Relaxed structures from a DFT study of these cases:
- bulk wurtzite Al0.67Sc0.33N; ordered alloy with zigzag chains of the rarer cation, stress-free
- bulk hcp Ru; stress-free
- a shorted capacitor of wurtzite Al0.67Sc0.33N (0001) between Ru(0001) electrodes; 6 cation planes thick, ordered alloy with zigzag chains of the rarer cation, hcp Ru strained to fit the film, abrupt single-domain model

They can include metastable forms, forms that only their symmetry keeps from distorting, and reference structures, such as a clean host or a free molecule. Many lattices were held, and may come from another functional. Learned potentials proposed many of the starting structures, and made any amorphous part.

A periodic stack of film and electrode (36 Al, 54 N, 78 Ru and 18 Sc atoms), relaxed in r2SCAN+rVV10 with its third lattice vector free:
186
Lattice="0 9.8101 0 -8.4546 4.9051 0 -1.9247 4.425 28.065" pbc="T T T"
Al -8.424 11.448 0.028
Al -5.665 13.063 0.01
N -2.702 1.823 1.805
N -5.516 6.668 1.787
N -8.318 7.926 1.802
N -2.762 8.002 1.832
N -8.37 11.567 1.908
N -5.543 12.938 1.89
N -2.928 4.907 2.028
N -5.787 9.788 2.073
N -0.197 9.772 2.067
Sc -0.835 4.847 2.35
Sc -6.549 4.899 2.345
Sc -3.686 9.822 2.33
Al -0.952 1.653 2.47
Al -3.756 3.243 2.457
Al -3.766 6.558 2.463
Al -6.561 8.09 2.455
Al -0.981 8.09 2.473
Al -6.584 11.481 2.479
N -1.028 1.764 4.337
N -3.829 3.121 4.334
N -3.855 6.661 4.334
N -6.661 7.989 4.322
N -1.046 7.997 4.346
N -6.654 11.571 4.352
N -6.444 4.886 4.51
N -0.777 4.869 4.51
N -3.609 9.801 4.494
Sc -5.697 9.782 4.843
Sc -2.861 4.894 4.87
Al -5.629 6.554 4.949
Al -8.432 8.099 4.949
Al -2.821 8.115 4.941
Al -8.44 11.463 4.935
Al -2.805 11.476 4.943
Al -5.617 13.023 4.932
Sc -8.531 14.686 4.861
N -5.55 6.664 6.821
N -8.357 7.998 6.821
N -2.743 8.016 6.815
N -8.369 11.569 6.812
N -2.727 11.57 6.816
N -5.543 12.916 6.81
N -2.951 4.89 7.035
N -5.786 9.783 7.016
N -8.599 14.691 7.03
Al -0.954 1.665 7.438
Al -3.77 3.197 7.428
Sc -6.499 4.881 7.351
Sc -0.849 4.878 7.356
Al -3.776 6.578 7.438
Al -6.588 8.099 7.448
Al -0.963 8.097 7.426
Sc -3.695 9.795 7.358
Al -6.59 11.476 7.422
N -1.035 1.774 9.315
N -3.86 6.688 9.312
N -6.672 7.996 9.333
N -1.046 7.986 9.299
N -6.673 11.585 9.3
N -3.852 12.894 9.299
N -6.404 4.889 9.502
N -0.77 4.87 9.502
N -3.619 9.795 9.5
Sc -2.883 4.884 9.761
Sc -5.715 9.797 9.82
Sc -8.515 14.686 9.769
Al -5.62 6.567 9.948
Al -2.813 8.117 9.93
Al -8.446 11.466 9.925
Al -2.809 11.469 9.931
Al -5.618 13.011 9.922
Al -8.444 8.099 9.955
N -2.99 4.885 11.848
N -2.744 8.028 11.812
N -8.388 11.564 11.805
N -2.735 11.575 11.818
N -5.547 12.896 11.806
N -5.548 6.678 11.86
N -8.378 7.99 11.869
N -8.593 14.689 11.852
N -5.829 9.793 11.952
Sc -0.946 4.883 12.349
Sc -6.533 14.676 12.342
Al -3.743 6.542 12.421
Al -0.94 8.146 12.406
Sc -3.739 9.807 12.375
Al -0.944 11.403 12.43
Al -6.607 11.457 12.443
Al -3.759 13.051 12.431
Al -6.59 8.134 12.456
Ru -6.184 9.696 14.841
Ru -5.533 7.002 14.866
Ru -8.19 7.778 14.869
Ru -2.339 3.613 14.955
Ru -2.941 6.269 14.967
Ru -3.577 8.904 14.991
Ru -8.824 10.45 14.989
Ru -1.659 10.791 14.966
Ru -4.258 11.589 14.961
Ru -6.868 12.316 14.964
Ru -9.463 13.06 15.01
Ru -4.883 14.171 14.955
Ru -7.535 14.927 14.966
Ru -6.64 8.156 16.939
Ru -3.389 4.76 17.021
Ru -6.012 5.522 16.99
Ru -4.049 7.378 17.02
Ru -9.233 8.913 17
Ru -4.696 10.023 17
Ru -7.276 10.795 17.017
Ru -2.74 11.922 17.015
Ru -5.351 12.682 17.02
Ru -8.601 16.091 17.016
Ru -1.432 6.646 17.074
Ru -2.09 9.282 17.071
Ru -7.951 13.443 17.072
Ru -2.303 3.639 19.121
Ru -2.962 6.278 19.137
Ru -5.57 7.039 19.111
Ru -8.151 7.792 19.111
Ru -3.61 8.912 19.132
Ru -6.212 9.661 19.116
Ru -8.806 10.426 19.131
Ru -1.654 10.811 19.14
Ru -4.257 11.554 19.118
Ru -6.857 12.307 19.132
Ru -4.915 14.208 19.116
Ru -7.515 14.967 19.131
Ru -9.462 13.072 19.152
Ru -3.388 4.753 21.279
Ru -4.057 7.405 21.276
Ru -6.658 8.14 21.279
Ru -9.238 8.898 21.286
Ru -2.103 9.303 21.299
Ru -4.689 10.041 21.277
Ru -7.304 10.784 21.273
Ru -9.895 11.558 21.291
Ru -2.729 11.935 21.288
Ru -5.332 12.695 21.263
Ru -7.962 13.451 21.291
Ru -6 15.321 21.276
Ru -8.6 16.085 21.298
Ru -6.861 12.324 23.343
Ru -2.953 6.285 23.383
Ru -5.566 7.013 23.412
Ru -8.153 7.772 23.438
Ru -3.619 8.919 23.421
Ru -6.215 9.644 23.361
Ru -8.827 10.426 23.407
Ru -4.232 11.587 23.37
Ru -9.495 13.086 23.421
Ru -2.275 13.453 23.442
Ru -4.904 14.206 23.39
Ru -7.518 14.958 23.425
Ru -1.659 10.807 23.452
Ru -7.23 10.806 25.329
Ru -4.04 7.348 25.44
Ru -4.761 10.162 25.367
Ru -5.372 12.678 25.357
Ru -8.001 13.33 25.401
Ru -3.364 14.65 25.408
Ru -6.537 8.095 25.457
Ru -9.1 8.958 25.519
Ru -2.214 9.318 25.539
Ru -9.895 11.583 25.489
Ru -2.766 12.01 25.48
Ru -5.96 15.235 25.475
Ru -8.594 16.065 25.51
N -3.001 6.216 27.237
N -5.787 11.105 27.193
N -8.583 12.392 27.293
N -5.815 7.615 27.445
N -2.989 12.35 27.518
N -8.581 16.021 27.567
N -8.478 9.296 27.735
N -2.612 9.288 27.747
N -5.561 14.263 27.728
Sc -4.722 9.321 27.926
Al -4.773 6.131 28.001
Al -7.581 10.942 27.992
Al -10.341 12.521 28.008
Al -4.768 12.549 28.027
Sc -7.643 14.24 27.966
Sc -2.083 14.183 27.967
